Relaxed structures from a DFT study of interstitial Co in Si (Fd-3m)

They can include metastable forms and reference structures, such as a clean host or a free molecule. Learned potentials proposed many of the starting structures, and made any amorphous part.

A periodic cell (CoSi256, net moment 1 μB), relaxed in r2SCAN:
257
Lattice="-10.8885 10.8885 10.8885 10.8885 -10.8885 10.8885 10.8885 10.8885 -10.8885" pbc="T T T"
Si 10.891 8.167 -8.168
Si 8.171 10.89 -8.171
Si 6.818 9.516 -6.819
Si 5.469 10.888 -5.469
Si 5.435 5.453 -5.436
Si 8.178 8.164 -5.45
Si 14.971 4.084 -4.082
Si 6.825 6.806 -4.083
Si 12.249 6.804 -4.084
Si 9.526 9.528 -4.08
Si 4.102 9.588 -4.102
Si 6.809 12.25 -4.086
Si 4.082 14.972 -4.082
Co 3.403 7.485 -3.403
Si 10.891 2.72 -2.721
Si 16.332 2.721 -2.723
Si 2.702 5.384 -2.703
Si 8.178 5.439 -2.725
Si 13.61 5.445 -2.722
Si 5.504 8.186 -2.703
Si 10.889 8.165 -2.723
Si 2.722 10.908 -2.722
Si 8.166 10.893 -2.719
Si 5.445 13.61 -2.725
Si 2.721 16.333 -2.721
Si 4.079 1.362 -1.36
Si 14.97 1.362 -1.361
Si 6.818 4.07 -1.373
Si 12.248 4.086 -1.361
Si 9.526 6.808 -1.36
Si 1.369 9.519 -1.369
Si 4.08 12.261 -1.355
Si 1.358 14.976 -1.358
Si 1.335 4.083 -1.336
Si 4.102 6.786 -1.3
Si 6.805 9.553 -1.336
Si 5.441 0.001 0.001
Si 16.33 0.001 0.001
Si 2.718 2.722 0.004
Si 8.171 2.717 0.002
Si 13.609 2.725 -0.002
Si 5.469 5.419 0
Si 10.887 5.446 0.001
Si -0.014 5.456 0.014
Si 2.722 8.166 0.02
Si 8.166 8.17 0.004
Si 0.004 10.883 -0.005
Si 5.432 10.902 0.014
Si 2.719 13.618 0.005
Si -0.003 16.336 0.003
Si 4.082 -1.361 1.362
Si 14.968 -1.36 1.362
Si 1.36 1.357 1.363
Si 6.804 1.361 1.362
Si 12.249 1.363 1.357
Si 17.692 1.362 1.361
Si -1.367 4.082 1.367
Si 4.086 4.079 1.361
Si 9.527 4.084 1.362
Si 14.972 4.085 1.359
Si 1.355 6.808 1.373
Si 6.809 6.802 1.361
Si 12.249 6.806 1.362
Si -1.36 9.527 1.36
Si 4.08 9.533 1.373
Si 9.531 9.527 1.363
Si 1.361 12.248 1.36
Si 6.806 12.255 1.367
Si -1.363 14.971 1.363
Si 4.083 14.975 1.363
Si 1.363 17.695 1.361
Si -1.358 20.415 1.358
Si 5.444 -2.723 2.721
Si 10.884 -2.719 2.722
Si 2.721 -0.002 2.725
Si 8.165 -0.001 2.721
Si 13.607 0.004 2.722
Si 0 2.721 2.723
Si 5.444 2.72 2.726
Si 10.889 2.722 2.721
Si 16.332 2.726 2.72
Si -2.726 5.445 2.726
Si 2.725 5.443 2.722
Si 8.168 5.444 2.726
Si 13.611 5.444 2.721
Si -0.005 8.169 2.73
Si 5.445 8.163 2.722
Si 10.89 8.167 2.725
Si -2.721 10.889 2.721
Si 2.719 10.893 2.73
Si 8.167 10.888 2.723
Si -0.001 13.609 2.721
Si 5.443 13.614 2.726
Si -2.724 16.333 2.724
Si 2.723 16.335 2.723
Si 4.083 -4.082 4.084
Si 1.36 -1.361 4.086
Si 6.806 -1.363 4.082
Si 12.224 -1.336 4.083
Si -1.361 1.362 4.084
Si 4.083 1.358 4.085
Si 9.522 1.366 4.082
Si 14.974 1.361 4.079
Si -4.086 4.085 4.085
Si 1.363 4.082 4.082
Si 6.803 4.085 4.085
Si 12.251 4.082 4.082
Si -1.364 6.805 4.087
Si 4.082 6.806 4.084
Si 9.53 6.805 4.085
Si -4.081 9.524 4.081
Si 1.358 9.53 4.088
Si 6.806 9.525 4.082
Si -1.363 12.251 4.083
Si 4.083 12.251 4.087
Si -4.089 14.977 4.088
Si 1.364 14.969 4.081
Si -1.354 17.691 4.079
Si 5.443 -5.443 5.446
Si 2.721 -2.722 5.445
Si 8.167 -2.725 5.443
Si 13.591 -2.703 5.384
Si -0.002 0.001 5.447
Si 5.445 -0.003 5.445
Si -2.721 2.726 5.444
Si 2.722 2.721 5.445
Si 8.163 2.725 5.445
Si 13.613 2.721 5.443
Si -5.446 5.445 5.446
Si 0.002 5.444 5.443
Si 5.442 5.446 5.445
Si 10.891 5.443 5.444
Si -2.723 8.165 5.446
Si 2.721 8.167 5.445
Si 8.167 8.166 5.445
Si -5.442 10.884 5.442
Si -0.003 10.891 5.448
Si 5.444 10.886 5.443
Si -2.724 13.612 5.445
Si 2.723 13.611 5.446
Si 8.162 13.609 5.444
Si 0.004 16.33 5.442
Si 10.874 0.013 5.456
Si 6.804 -4.082 6.806
Si 12.188 -4.102 6.786
Si 4.083 -1.362 6.805
Si 9.515 -1.356 6.808
Si 1.361 1.362 6.806
Si 6.801 1.363 6.805
Si 12.243 1.373 6.808
Si -1.359 4.085 6.805
Si 4.081 4.084 6.806
Si 9.525 4.087 6.805
Si -4.085 6.805 6.807
Si 1.361 6.805 6.805
Si 6.804 6.807 6.806
Si 12.25 6.805 6.805
Si -6.805 9.527 6.805
Si -1.361 9.525 6.807
Si 4.083 9.527 6.805
Si 9.526 9.527 6.806
Si -4.079 12.242 6.803
Si 1.362 12.249 6.807
Si 6.803 12.247 6.805
Si -6.806 14.952 6.806
Si -1.354 14.967 6.803
Si 10.884 -8.166 8.17
Si 8.167 -5.445 8.163
Si 5.443 -2.721 8.168
Si 10.868 -2.722 8.166
Si 2.722 -0.001 8.165
Si 8.158 0.004 8.169
Si 0.001 2.725 8.167
Si 5.442 2.723 8.165
Si 10.884 2.73 8.169
Si -2.722 5.444 8.166
Si 2.722 5.445 8.167
Si 8.165 5.446 8.165
Si -5.446 8.167 8.167
Si 0 8.165 8.166
Si 5.443 8.166 8.167
Si 10.889 8.166 8.165
Si -8.166 10.888 8.166
Si -2.721 10.885 8.167
Si 2.723 10.888 8.166
Si 8.163 10.886 8.167
Si -5.439 13.599 8.164
Si 6.806 -6.806 9.525
Si 4.083 -4.083 9.527
Si 9.515 -4.081 9.533
Si 1.361 -1.363 9.526
Si 6.8 -1.358 9.531
Si -1.358 1.363 9.528
Si 4.082 1.36 9.526
Si 9.528 1.36 9.527
Si -4.083 4.082 9.525
Si 1.361 4.086 9.529
Si 6.807 4.081 9.524
Si -6.806 6.805 9.527
Si -1.362 6.806 9.527
Si 4.084 6.804 9.527
Si 9.528 6.806 9.526
Si -9.526 9.526 9.526
Si -4.087 9.528 9.528
Si 1.362 9.526 9.527
Si 6.802 9.527 9.529
Si -1.358 12.246 9.527
Si 9.525 12.245 9.528
Si 8.165 -8.167 10.888
Si 5.445 -5.444 10.886
Si 2.722 -2.723 10.888
Si 8.158 -2.719 10.893
Si 0.001 -0.002 10.887
Si 5.441 0.002 10.891
Si -2.722 2.722 10.888
Si 2.721 2.72 10.885
Si 8.167 2.721 10.889
Si -5.445 5.443 10.886
Si -0.001 5.446 10.89
Si 5.447 5.441 10.884
Si -8.166 8.166 10.888
Si -2.725 8.167 10.887
Si 2.722 8.165 10.888
Si 8.168 8.167 10.885
Si -10.887 10.887 10.887
Si 0.001 10.887 10.887
Si 4.081 -1.363 12.249
Si 1.361 1.358 12.247
Si -1.362 4.084 12.249
Si 4.085 4.079 12.242
Si -4.086 6.805 12.247
Si 6.809 6.802 12.242
Si -1.364 9.527 12.246
Si 6.801 -4.084 12.252
Si 6.805 1.362 12.251
Si 1.359 6.808 12.25
Si 5.442 -2.723 13.611
Si 2.721 -0.004 13.609
Si -0.002 2.717 13.605
Si 5.443 2.723 13.612
Si -2.727 5.444 13.609
Si 2.724 5.439 13.599
Si 5.449 8.164 13.599
Si 4.081 -4.083 14.973
Si 1.361 -1.36 14.975
Si -1.363 1.361 14.973
Si 4.085 1.354 14.967
Si -4.085 4.085 14.974
Si 1.372 4.07 14.958
Si -1.362 6.802 14.968
Si 4.082 6.806 14.952
Si 2.721 -2.722 16.334
Si -0.002 0.001 16.335
Si 2.724 2.71 16.327
Si 0 5.419 16.308
Si 1.359 1.362 17.697
Si -1.362 4.079 17.691
